Relaxed structures: Zr4Bi3

One point defect at a time was put into Zr4Bi3: Zr vacancy; Bi vacancy; Zr interstitial. The perfect cell has 28 atoms. Its lattice was held, and the atoms relaxed.

Zr4Bi3 (I-43d), relaxed in r2SCAN:
{"group": "I-43d", "cell": {"a": 8.825}, "sites": [["Bi", "12a", 0, 0.25, 0.375], ["Zr", "16c", 0.08, 0.08, 0.08]]}

Zr4Bi3 (I-43d), relaxed in PBEsol:
{"group": "I-43d", "cell": {"a": 8.73}, "sites": [["Bi", "12a", 0, 0.25, 0.375], ["Zr", "16c", 0.0791, 0.0791, 0.0791]]}

A neutral Zr vacancy in Zr4Bi3 (I-43d), 28-atom cell, relaxed in r2SCAN:
{"group": "R3", "cell": {"a": 12.481, "c": 15.286}, "sites": [["Bi", "9b", 0.1653, 0.4538, 0.2103], ["Bi", "9b", 0.1661, 0.4596, 0.7134], ["Bi", "9b", 0.1694, 0.7076, 0.4576], ["Bi", "9b", 0.1744, 0.7034, 0.9504], ["Zr", "3a", 0, 0, 0.4263], ["Zr", "3a", 0, 0, 0.6661], ["Zr", "3a", 0, 0, 0.9263], ["Zr", "9b", 0.045, 0.6044, 0.7683], ["Zr", "9b", 0.0488, 0.6031, 0.2746], ["Zr", "9b", 0.0543, 0.4509, 0.5312], ["Zr", "9b", 0.0547, 0.4478, 0.0311]]}

A neutral Zr vacancy in Zr4Bi3 (I-43d), 28-atom cell, relaxed in PBEsol:
{"group": "R3", "cell": {"a": 12.345, "c": 15.12}, "sites": [["Bi", "9b", 0.165, 0.4543, 0.2108], ["Bi", "9b", 0.1676, 0.4603, 0.715], ["Bi", "9b", 0.1693, 0.7077, 0.4578], ["Bi", "9b", 0.1763, 0.7019, 0.9479], ["Zr", "3a", 0, 0, 0.4268], ["Zr", "3a", 0, 0, 0.6677], ["Zr", "3a", 0, 0, 0.9268], ["Zr", "9b", 0.0416, 0.6012, 0.7669], ["Zr", "9b", 0.0483, 0.6028, 0.2745], ["Zr", "9b", 0.0541, 0.4484, 0.0309], ["Zr", "9b", 0.0545, 0.4515, 0.5322]]}

A neutral Bi vacancy in Zr4Bi3 (I-43d), 28-atom cell, relaxed in r2SCAN:
27
Lattice="0 8.8252 0 8.8252 0 0 0 0 -8.8252" pbc="T T T"
Bi 6.355 5.461 -8.811
Zr 4.88 0.281 -8.169
Zr 4.247 3.259 -7.83
Zr 7.323 2.812 -7.377
Zr 1.728 1.47 -7.314
Bi 7.659 0.004 -6.59
Bi 1.233 4.35 -6.634
Zr 7.387 5.896 -6.044
Zr 1.576 7.285 -5.951
Bi 4.488 6.688 -5.613
Zr 4.885 0.983 -5.214
Zr 3.599 3.905 -4.643
Bi 6.582 3.387 -4.506
Bi 2.075 1.142 -4.376
Zr 8.022 0.832 -3.72
Zr 0.665 3.875 -3.644
Bi 8.779 6.746 -3.32
Zr 5.972 5.888 -2.96
Zr 2.882 7.215 -3.015
Bi 5.445 8.765 -2.33
Bi 3.311 4.535 -1.762
Zr 2.958 1.556 -1.571
Zr 5.989 2.775 -1.592
Bi 0.08 2.265 -1.09
Zr 7.938 8.214 -0.656
Zr 0.492 5.278 -0.607
Bi 2.18 7.77 -0.072

A neutral Bi vacancy in Zr4Bi3 (I-43d), 28-atom cell, relaxed in PBEsol (doubtful: a reported test of magnetic order or of stability may not show what is said of it):
27
Lattice="0 8.7296 0 8.7296 0 0 0 0 -8.7296" pbc="T T T"
Bi 6.244 5.445 -8.709
Zr 4.835 0.247 -8.068
Zr 4.187 3.205 -7.751
Zr 1.697 1.453 -7.251
Zr 7.209 2.792 -7.293
Bi 1.228 4.306 -6.56
Bi 7.58 0.005 -6.518
Zr 7.315 5.825 -5.977
Zr 1.542 7.224 -5.896
Bi 4.434 6.614 -5.583
Zr 4.857 0.945 -5.145
Zr 3.586 3.859 -4.606
Bi 6.529 3.344 -4.441
Bi 2.067 1.141 -4.338
Zr 7.955 0.802 -3.683
Zr 0.664 3.829 -3.606
Bi 8.69 6.666 -3.282
Zr 2.859 7.155 -2.984
Zr 5.897 5.842 -2.929
Bi 5.39 8.683 -2.297
Bi 3.268 4.498 -1.743
Zr 5.912 2.765 -1.565
Zr 2.915 1.545 -1.547
Bi 0.069 2.24 -1.077
Zr 0.468 5.201 -0.588
Zr 7.872 8.131 -0.648
Bi 2.171 7.66 -0.075

A neutral Zr interstitial in Zr4Bi3 (I-43d), 28-atom cell, relaxed in r2SCAN:
{"group": "P-4", "cell": {"a": 8.825, "c": 8.825}, "sites": [["Bi", "1a", 0, 0, 0], ["Bi", "1d", 0.5, 0.5, 0.5], ["Bi", "2g", 0, 0.5, 0.7417], ["Bi", "4h", 0.1286, 0.7313, 0.3653], ["Bi", "4h", 0.2475, 0.3843, 0.1222], ["Zr", "1b", 0, 0, 0.5], ["Zr", "4h", 0.082, 0.6722, 0.0346], ["Zr", "4h", 0.084, 0.817, 0.735], ["Zr", "4h", 0.1756, 0.4025, 0.457], ["Zr", "4h", 0.3281, 0.4277, 0.7953]]}

A neutral Zr interstitial in Zr4Bi3 (I-43d), 28-atom cell, relaxed in PBEsol:
{"group": "P-4", "cell": {"a": 8.73, "c": 8.73}, "sites": [["Bi", "1a", 0, 0, 0], ["Bi", "1d", 0.5, 0.5, 0.5], ["Bi", "2g", 0, 0.5, 0.741], ["Bi", "4h", 0.1294, 0.7307, 0.3652], ["Bi", "4h", 0.2479, 0.3841, 0.1221], ["Zr", "1b", 0, 0, 0.5], ["Zr", "4h", 0.0803, 0.6722, 0.0354], ["Zr", "4h", 0.083, 0.8171, 0.734], ["Zr", "4h", 0.1753, 0.4028, 0.4555], ["Zr", "4h", 0.3272, 0.4282, 0.7959]]}
